Relaxed structures from a DFT study of Si on Ga's site at the threading edge (a-type) dislocation in GaN (P63mc)

They can include metastable forms and reference structures, such as a clean host or a free molecule. Learned potentials proposed many of the starting structures, and made any amorphous part.

The defect in the dipole's cell (Ga339N340Si, charge -1), relaxed in r2SCAN:
680
Lattice="27.1054 0 -0.0001 1.511 27.6512 -0.0001 0 0 10.3674" pbc="T T T"
Ga 19.522 1.543 0
Ga 16.194 1.602 0.001
Ga 22.859 1.597 0.001
Ga 12.825 1.763 0.002
Ga 26.247 1.755 0.003
Ga 2.556 1.939 0.003
Ga 9.429 1.947 0.003
Ga 5.996 2.126 0
Ga 17.884 4.287 0
Ga 21.162 4.276 0
Ga 4.121 4.739 0.004
Ga 7.869 4.754 0.005
Ga 19.523 7.013 0
Ga 22.718 7.037 -0.001
Ga 16.337 7.074 0
Ga 10.045 7.399 0
Ga 17.975 9.811 0.002
Ga 21.073 9.779 0.001
Ga 14.913 9.945 0.003
Ga 24.162 9.858 0.002
Ga 27.191 10.05 0.002
Ga 11.897 10.13 0.004
Ga 8.969 10.414 0
Ga 16.499 12.699 0.001
Ga 25.584 12.773 -0.001
Ga 13.502 12.897 0.003
Ga 1.44 13.062 0
Ga 10.527 13.123 0.005
Ga 4.449 13.267 0.003
Ga 7.513 13.286 0.004
Ga 15.079 15.667 0.002
Ga 26.976 15.774 -0.001
Ga 12.08 15.862 0.006
Ga 2.892 15.975 0.004
Ga 9.046 16.014 0.007
Ga 5.967 16.055 0.006
Ga 16.734 18.42 0.002
Ga 25.324 18.482 0.004
Ga 13.698 18.603 0.009
Ga 1.269 18.685 0.006
Ga 10.621 18.746 0.009
Ga 4.377 18.796 0.007
Ga 7.505 18.815 0.007
Ga 12.331 21.449 0.005
Ga 2.661 21.492 0.003
Ga 9.114 21.544 0.005
Ga 5.894 21.561 0.005
Ga 21.042 23.679 0.001
Ga 17.531 23.874 0
Ga 24.551 23.905 0.005
Ga 14.141 24.075 0.004
Ga 27.954 24.103 0.003
Ga 4.2 24.248 0.003
Ga 10.806 24.23 0.004
Ga 7.506 24.289 0.004
Ga 19.351 26.475 -0.001
Ga 22.721 26.481 0
Ga 15.946 26.649 0.004
Ga 26.142 26.663 0.004
Ga 2.445 26.846 0.004
Ga 12.555 26.838 0.004
Ga 5.836 26.999 0.003
Ga 9.176 26.996 0.003
N 17.977 9.817 1.947
N 21.076 9.783 1.945
N 24.167 9.864 1.945
N 14.908 9.954 1.95
N 11.879 10.142 1.949
N 27.209 10.056 1.945
N 3.034 10.377 1.927
N 8.943 10.416 1.929
N 5.988 10.65 1.905
N 19.524 12.568 1.934
N 22.567 12.594 1.933
N 16.504 12.71 1.941
N 25.579 12.78 1.937
N 13.508 12.913 1.948
N 1.434 13.069 1.939
N 10.532 13.133 1.943
N 4.437 13.293 1.934
N 7.526 13.313 1.935
N 21.023 15.315 1.909
N 18.052 15.45 1.922
N 24.016 15.483 1.921
N 15.079 15.682 1.945
N 26.972 15.787 1.939
N 12.085 15.879 1.948
N 2.886 15.991 1.942
N 9.056 16.03 1.946
N 5.969 16.068 1.945
N 22.467 18.145 1.875
N 19.568 18.206 1.897
N 16.683 18.433 1.939
N 25.36 18.504 1.936
N 13.676 18.621 1.949
N 1.287 18.698 1.944
N 4.385 18.803 1.949
N 18.69 21.032 1.934
N 23.42 21.159 1.914
N 15.49 21.297 1.941
N 26.588 21.348 1.94
N 19.521 1.521 1.966
N 16.196 1.578 1.967
N 22.856 1.57 1.967
N 12.824 1.739 1.968
N 26.252 1.73 1.967
N 2.563 1.917 1.97
N 9.424 1.927 1.971
N 5.997 2.094 1.977
N 17.883 4.273 1.962
N 21.163 4.261 1.962
N 24.47 4.335 1.963
N 14.591 4.367 1.964
N 0.73 4.499 1.966
N 11.247 4.532 1.968
N 4.169 4.712 1.975
N 7.821 4.728 1.976
N 19.524 7.009 1.955
N 22.731 7.032 1.955
N 16.325 7.072 1.957
N 25.952 7.147 1.957
N 13.124 7.21 1.959
N 2.091 7.363 1.955
N 9.895 7.41 1.957
N 5.212 7.798 1.955
N 6.781 7.807 1.956
N 7.508 18.822 1.951
N 10.617 18.758 1.951
N 2.69 21.491 1.952
N 9.109 21.543 1.957
N 12.303 21.453 1.954
N 5.902 21.557 1.956
N 21.031 23.614 1.982
N 17.523 23.835 1.968
N 24.576 23.896 1.968
N 14.128 24.061 1.964
N 27.972 24.089 1.962
N 4.207 24.232 1.963
N 10.802 24.217 1.964
N 7.508 24.277 1.964
N 19.352 26.442 1.971
N 22.715 26.448 1.972
N 15.947 26.619 1.968
N 26.148 26.638 1.967
N 2.45 26.822 1.966
N 12.553 26.816 1.967
N 5.835 26.977 1.969
N 9.18 26.975 1.97
Ga 17.853 0.654 2.593
Ga 21.192 0.657 2.593
Ga 14.479 0.811 2.594
Ga 24.587 0.822 2.595
Ga 0.89 1.006 2.596
Ga 11.087 1.003 2.596
Ga 4.309 1.178 2.594
Ga 7.682 1.178 2.594
Ga 16.221 3.428 2.594
Ga 19.521 3.37 2.593
Ga 22.829 3.417 2.594
Ga 12.887 3.582 2.595
Ga 26.184 3.567 2.595
Ga 2.482 3.756 2.6
Ga 9.502 3.77 2.599
Ga 5.996 3.971 2.6
Ga 17.91 6.118 2.594
Ga 21.134 6.104 2.594
Ga 14.69 6.212 2.594
Ga 24.371 6.177 2.593
Ga 0.526 6.336 2.593
Ga 11.453 6.375 2.594
Ga 3.817 6.535 2.595
Ga 8.177 6.554 2.597
Ga 19.52 8.85 2.595
Ga 16.404 8.916 2.597
Ga 22.647 8.872 2.595
Ga 25.753 8.986 2.597
Ga 13.326 9.055 2.598
Ga 1.697 9.19 2.599
Ga 10.293 9.244 2.601
Ga 4.609 9.555 2.594
Ga 7.377 9.57 2.594
Ga 21.056 11.617 2.591
Ga 17.981 11.653 2.594
Ga 24.125 11.702 2.592
Ga 14.948 11.801 2.596
Ga 27.146 11.902 2.593
Ga 11.947 11.995 2.597
Ga 3.003 12.2 2.595
Ga 8.972 12.239 2.597
Ga 5.986 12.407 2.596
Ga 19.51 14.39 2.588
Ga 22.568 14.419 2.583
Ga 16.506 14.549 2.591
Ga 25.572 14.619 2.588
Ga 13.524 14.763 2.596
Ga 1.432 14.903 2.593
Ga 10.528 14.967 2.597
Ga 4.443 15.099 2.598
Ga 7.505 15.118 2.599
Ga 21.042 17.117 2.561
Ga 18.06 17.265 2.601
Ga 23.99 17.315 2.587
Ga 15.123 17.529 2.597
Ga 26.928 17.627 2.595
Ga 12.11 17.718 2.598
Ga 2.858 17.816 2.597
Ga 5.95 17.89 2.597
Ga 9.048 17.855 2.598
Si 19.813 19.837 2.607
Ga 22.093 19.952 2.63
Ga 16.961 20.244 2.62
Ga 25.069 20.322 2.592
Ga 1.122 20.523 2.587
Ga 13.846 20.455 2.589
Ga 4.312 20.631 2.592
Ga 10.683 20.589 2.593
Ga 7.502 20.652 2.594
Ga 19.182 22.864 2.599
Ga 22.931 22.906 2.604
Ga 15.751 23.108 2.593
Ga 26.335 23.154 2.59
Ga 2.571 23.316 2.591
Ga 12.425 23.281 2.593
Ga 5.867 23.389 2.593
Ga 9.141 23.376 2.593
Ga 21.034 25.514 2.593
Ga 17.608 25.683 2.59
Ga 24.48 25.721 2.593
Ga 14.205 25.892 2.593
Ga 27.893 25.915 2.593
Ga 4.172 26.069 2.593
Ga 7.507 26.118 2.594
Ga 10.835 26.057 2.594
N 19.475 19.713 4.248
N 17.914 6.121 4.548
N 21.128 6.109 4.547
N 14.713 6.211 4.548
N 24.347 6.181 4.546
N 0.446 6.326 4.543
N 11.536 6.361 4.545
N 3.561 6.493 4.525
N 8.438 6.512 4.526
N 19.517 8.84 4.539
N 16.404 8.901 4.541
N 22.642 8.862 4.538
N 13.34 9.035 4.54
N 25.738 8.97 4.537
N 1.662 9.166 4.534
N 10.333 9.22 4.537
N 4.538 9.538 4.506
N 7.453 9.554 4.507
N 17.969 11.629 4.533
N 21.055 11.595 4.53
N 24.136 11.675 4.53
N 14.931 11.77 4.537
N 27.161 11.874 4.533
N 11.939 11.972 4.54
N 3.004 12.19 4.526
N 8.977 12.23 4.529
N 5.988 12.369 4.516
N 19.498 14.352 4.518
N 22.583 14.378 4.514
N 16.471 14.5 4.528
N 25.604 14.579 4.525
N 13.505 14.738 4.54
N 1.449 14.885 4.532
N 10.516 14.952 4.538
N 4.455 15.079 4.532
N 7.498 15.099 4.533
N 21.036 17.049 4.472
N 18.013 17.179 4.516
N 24.039 17.246 4.508
N 15.106 17.507 4.539
N 26.95 17.606 4.533
N 12.096 17.701 4.543
N 2.872 17.802 4.538
N 9.04 17.842 4.542
N 5.952 17.88 4.541
N 22.341 19.847 4.486
N 25.172 20.336 4.533
N 1.164 20.527 4.542
N 13.799 20.454 4.546
N 4.325 20.634 4.546
N 10.664 20.588 4.548
N 7.499 20.654 4.548
N 17.849 0.68 4.561
N 21.196 0.685 4.561
N 14.474 0.846 4.558
N 24.589 0.859 4.558
N 0.892 1.041 4.56
N 11.085 1.035 4.56
N 4.316 1.215 4.565
N 7.676 1.212 4.565
N 16.221 3.445 4.555
N 19.52 3.387 4.555
N 22.827 3.438 4.555
N 12.893 3.6 4.556
N 26.177 3.589 4.555
N 2.471 3.773 4.564
N 9.514 3.784 4.564
N 5.997 4.033 4.577
N 16.856 20.279 4.556
N 19.166 22.909 4.561
N 22.92 22.967 4.567
N 15.739 23.15 4.561
N 26.343 23.197 4.558
N 2.578 23.343 4.555
N 12.417 23.303 4.558
N 5.869 23.407 4.555
N 9.138 23.392 4.555
N 21.034 25.545 4.569
N 17.598 25.731 4.557
N 24.484 25.767 4.559
N 14.197 25.933 4.557
N 27.898 25.959 4.557
N 4.178 26.103 4.559
N 7.506 26.143 4.559
N 10.828 26.087 4.56
Ga 4.884 7.716 5.09
Ga 7.11 7.729 5.091
Ga 19.592 18.094 5.129
Ga 22.46 18.152 5.147
Ga 18.617 21.076 5.13
Ga 19.522 1.54 5.183
Ga 16.195 1.6 5.184
Ga 22.858 1.595 5.184
Ga 12.825 1.765 5.185
Ga 26.249 1.758 5.186
Ga 2.557 1.942 5.186
Ga 9.428 1.95 5.186
Ga 5.996 2.128 5.184
Ga 17.885 4.286 5.183
Ga 21.161 4.275 5.183
Ga 14.598 4.379 5.182
Ga 24.462 4.352 5.182
Ga 0.709 4.513 5.181
Ga 11.267 4.542 5.181
Ga 4.122 4.739 5.188
Ga 7.868 4.755 5.188
Ga 19.523 7.012 5.183
Ga 22.717 7.036 5.183
Ga 16.337 7.072 5.183
Ga 25.907 7.148 5.181
Ga 13.17 7.205 5.182
Ga 1.944 7.354 5.183
Ga 10.045 7.399 5.183
Ga 17.975 9.808 5.186
Ga 21.073 9.777 5.184
Ga 14.91 9.938 5.187
Ga 24.161 9.856 5.185
Ga 27.193 10.045 5.186
Ga 11.896 10.128 5.188
Ga 3.011 10.376 5.182
Ga 8.969 10.414 5.184
Ga 5.989 10.575 5.172
Ga 19.521 12.552 5.182
Ga 22.575 12.579 5.18
Ga 16.49 12.683 5.185
Ga 25.59 12.763 5.182
Ga 13.5 12.893 5.186
Ga 1.441 13.059 5.183
Ga 10.526 13.121 5.188
Ga 4.45 13.266 5.186
Ga 7.513 13.285 5.188
Ga 21.036 15.292 5.165
Ga 18.03 15.399 5.185
Ga 24.031 15.462 5.176
Ga 15.072 15.662 5.182
Ga 26.979 15.772 5.179
Ga 12.075 15.861 5.189
Ga 2.895 15.974 5.187
Ga 9.043 16.012 5.191
Ga 5.967 16.054 5.189
Ga 16.701 18.423 5.17
Ga 25.342 18.494 5.162
Ga 13.675 18.608 5.189
Ga 1.286 18.689 5.185
Ga 10.61 18.747 5.191
Ga 4.384 18.797 5.189
Ga 7.504 18.816 5.191
Ga 23.432 21.119 5.162
Ga 15.427 21.316 5.204
Ga 26.622 21.359 5.189
Ga 2.701 21.499 5.187
Ga 9.1 21.547 5.19
Ga 12.281 21.457 5.19
Ga 5.902 21.564 5.189
Ga 21.052 23.639 5.188
Ga 17.511 23.884 5.185
Ga 24.572 23.921 5.188
Ga 14.121 24.095 5.188
Ga 27.971 24.12 5.187
Ga 10.797 24.238 5.188
Ga 4.207 24.255 5.187
Ga 7.506 24.294 5.188
Ga 19.351 26.466 5.181
Ga 22.722 26.473 5.182
Ga 15.942 26.654 5.185
Ga 26.148 26.67 5.187
Ga 12.549 26.846 5.187
Ga 2.45 26.854 5.187
Ga 5.838 27.003 5.186
Ga 9.174 27 5.186
N 19.57 18.117 7.05
N 19.522 1.524 7.149
N 17.883 4.274 7.146
N 21.164 4.261 7.145
N 24.47 4.335 7.147
N 14.59 4.367 7.148
N 19.524 7.008 7.139
N 22.731 7.031 7.139
N 16.325 7.071 7.141
N 25.953 7.146 7.14
N 13.123 7.209 7.143
N 2.092 7.362 7.139
N 9.894 7.411 7.141
N 5.211 7.798 7.14
N 6.78 7.807 7.14
N 17.977 9.815 7.131
N 21.076 9.781 7.129
N 24.168 9.861 7.129
N 14.906 9.951 7.134
N 11.878 10.142 7.133
N 27.21 10.053 7.129
N 3.035 10.376 7.111
N 8.943 10.416 7.113
N 5.989 10.65 7.089
N 19.524 12.563 7.118
N 22.571 12.587 7.116
N 16.5 12.703 7.127
N 25.582 12.774 7.122
N 13.507 12.912 7.131
N 1.436 13.067 7.122
N 10.532 13.133 7.127
N 4.438 13.293 7.117
N 7.526 13.312 7.119
N 21.033 15.3 7.089
N 18.041 15.428 7.119
N 24.026 15.47 7.11
N 15.077 15.682 7.128
N 26.976 15.784 7.122
N 12.083 15.878 7.131
N 2.888 15.99 7.126
N 9.055 16.03 7.13
N 5.97 16.068 7.129
N 22.49 18.121 7.077
N 16.68 18.439 7.118
N 25.375 18.503 7.11
N 13.672 18.623 7.133
N 1.296 18.7 7.128
N 4.388 18.804 7.133
N 7.509 18.823 7.135
N 10.615 18.759 7.136
N 18.55 21.141 7.079
N 23.521 21.186 7.117
N 26.623 21.355 7.144
N 2.702 21.493 7.141
N 9.106 21.544 7.143
N 12.292 21.454 7.144
N 5.905 21.558 7.142
N 14.12 24.07 7.149
N 27.976 24.094 7.147
N 4.209 24.235 7.148
N 10.8 24.219 7.149
N 7.508 24.278 7.148
N 16.196 1.581 7.151
N 22.857 1.571 7.15
N 12.821 1.744 7.151
N 26.253 1.731 7.151
N 2.563 1.918 7.154
N 9.423 1.929 7.154
N 5.997 2.094 7.161
N 0.73 4.499 7.15
N 11.246 4.534 7.151
N 4.169 4.712 7.159
N 7.82 4.729 7.16
N 15.449 21.31 7.157
N 21.032 23.62 7.162
N 17.5 23.877 7.152
N 24.582 23.907 7.153
N 19.351 26.448 7.154
N 22.717 26.451 7.154
N 15.939 26.632 7.151
N 26.15 26.642 7.152
N 2.451 26.824 7.151
N 12.55 26.82 7.151
N 5.835 26.978 7.153
N 9.179 26.976 7.154
Ga 19.924 19.949 7.598
Ga 22.16 19.963 7.588
Ga 21.035 17.108 7.729
Ga 17.853 0.658 7.775
Ga 21.193 0.659 7.775
Ga 14.475 0.819 7.778
Ga 24.588 0.824 7.779
Ga 0.891 1.007 7.781
Ga 11.086 1.006 7.781
Ga 4.31 1.178 7.778
Ga 7.681 1.178 7.778
Ga 16.221 3.43 7.777
Ga 19.521 3.372 7.777
Ga 22.829 3.418 7.777
Ga 12.886 3.584 7.779
Ga 26.184 3.567 7.779
Ga 2.482 3.756 7.784
Ga 9.501 3.771 7.784
Ga 5.996 3.972 7.785
Ga 17.91 6.118 7.778
Ga 21.134 6.105 7.777
Ga 14.689 6.213 7.778
Ga 24.371 6.177 7.777
Ga 0.526 6.335 7.777
Ga 11.452 6.375 7.778
Ga 3.817 6.535 7.78
Ga 8.176 6.554 7.781
Ga 19.52 8.849 7.779
Ga 16.404 8.915 7.781
Ga 22.648 8.871 7.778
Ga 25.754 8.984 7.78
Ga 13.325 9.055 7.783
Ga 1.698 9.189 7.783
Ga 10.292 9.245 7.785
Ga 4.61 9.555 7.778
Ga 7.378 9.57 7.778
Ga 21.057 11.614 7.774
Ga 17.98 11.652 7.777
Ga 24.128 11.697 7.775
Ga 14.945 11.798 7.781
Ga 27.149 11.899 7.777
Ga 11.946 11.995 7.78
Ga 3.005 12.2 7.779
Ga 8.972 12.239 7.781
Ga 5.986 12.407 7.78
Ga 19.515 14.386 7.766
Ga 22.571 14.411 7.764
Ga 16.497 14.541 7.777
Ga 25.581 14.612 7.772
Ga 13.523 14.764 7.777
Ga 1.435 14.902 7.776
Ga 10.527 14.967 7.781
Ga 4.445 15.098 7.781
Ga 7.505 15.118 7.783
Ga 18.062 17.261 7.75
Ga 24.016 17.3 7.754
Ga 15.126 17.532 7.773
Ga 26.937 17.625 7.769
Ga 12.109 17.717 7.78
Ga 2.863 17.814 7.779
Ga 5.952 17.89 7.781
Ga 9.048 17.854 7.782
Ga 16.958 20.262 7.764
Ga 25.115 20.316 7.774
Ga 1.141 20.522 7.78
Ga 13.832 20.453 7.785
Ga 4.317 20.631 7.78
Ga 10.678 20.589 7.781
Ga 7.502 20.651 7.78
Ga 19.152 22.885 7.754
Ga 22.932 22.915 7.769
Ga 15.748 23.122 7.775
Ga 26.336 23.161 7.772
Ga 2.573 23.318 7.776
Ga 12.423 23.283 7.777
Ga 5.868 23.39 7.778
Ga 9.14 23.377 7.778
Ga 21.034 25.52 7.768
Ga 17.6 25.705 7.776
Ga 24.481 25.727 7.778
Ga 14.202 25.899 7.779
Ga 27.894 25.918 7.779
Ga 4.172 26.07 7.778
Ga 7.507 26.119 7.778
Ga 10.834 26.058 7.779
N 17.848 0.685 9.744
N 21.197 0.69 9.744
N 14.475 0.843 9.743
N 24.587 0.853 9.742
N 0.889 1.036 9.745
N 11.087 1.03 9.745
N 4.315 1.211 9.749
N 7.677 1.209 9.749
N 16.22 3.446 9.739
N 19.52 3.389 9.739
N 22.828 3.438 9.739
N 12.893 3.599 9.74
N 26.177 3.587 9.74
N 2.47 3.771 9.748
N 9.515 3.782 9.748
N 17.914 6.122 9.732
N 21.128 6.11 9.731
N 14.713 6.212 9.731
N 24.347 6.181 9.73
N 0.446 6.326 9.727
N 11.536 6.362 9.729
N 3.56 6.493 9.709
N 8.438 6.511 9.71
N 19.516 8.842 9.723
N 16.405 8.904 9.725
N 22.642 8.863 9.722
N 13.342 9.039 9.725
N 25.739 8.971 9.721
N 1.66 9.168 9.718
N 10.333 9.221 9.721
N 4.538 9.539 9.69
N 7.453 9.554 9.691
N 17.969 11.632 9.717
N 21.055 11.597 9.714
N 24.137 11.678 9.714
N 14.939 11.781 9.722
N 27.156 11.882 9.718
N 11.942 11.974 9.724
N 3.002 12.193 9.71
N 8.978 12.232 9.713
N 5.988 12.37 9.7
N 19.5 14.353 9.699
N 22.584 14.378 9.697
N 16.493 14.53 9.716
N 25.589 14.599 9.711
N 13.514 14.744 9.723
N 1.444 14.889 9.715
N 10.52 14.954 9.722
N 4.453 15.081 9.716
N 7.499 15.101 9.717
N 21.032 17.024 9.655
N 18.088 17.258 9.69
N 23.994 17.294 9.685
N 15.143 17.517 9.721
N 26.925 17.612 9.715
N 12.114 17.705 9.728
N 2.86 17.805 9.723
N 9.046 17.845 9.727
N 5.95 17.883 9.725
N 20.255 19.866 9.661
N 21.82 19.878 9.664
N 17.127 20.254 9.727
N 24.952 20.307 9.729
N 13.89 20.448 9.741
N 28.194 20.522 9.735
N 4.302 20.634 9.734
N 10.695 20.588 9.736
N 7.502 20.654 9.734
N 19.205 22.92 9.739
N 22.867 22.959 9.741
N 15.774 23.132 9.743
N 26.31 23.177 9.739
N 2.565 23.335 9.739
N 12.432 23.295 9.741
N 5.866 23.404 9.739
N 9.142 23.389 9.739
N 21.034 25.566 9.748
N 17.605 25.726 9.746
N 24.474 25.755 9.745
N 14.205 25.919 9.744
N 27.89 25.946 9.743
N 4.175 26.098 9.744
N 7.507 26.139 9.743
N 10.832 26.081 9.744
N 5.997 4.031 9.761
Ga 4.884 7.716 10.274
Ga 7.11 7.73 10.275
Ga 19.657 18.125 10.33
Ga 22.414 18.132 10.341
Ga 14.597 4.38 10.366
Ga 24.463 4.353 10.366
Ga 0.708 4.512 10.365
Ga 11.268 4.542 10.365
Ga 25.907 7.149 10.365
Ga 13.171 7.208 10.366
Ga 1.943 7.355 10.366
Ga 3.01 10.378 10.366
Ga 5.989 10.575 10.356
Ga 19.519 12.553 10.366
Ga 22.576 12.579 10.365
Ga 21.036 15.276 10.354
Ga 18.057 15.436 10.357
Ga 24.015 15.481 10.36
Ga 18.876 21.084 10.351
Ga 23.199 21.12 10.366
Ga 15.571 21.285 10.363
Ga 26.506 21.335 10.366
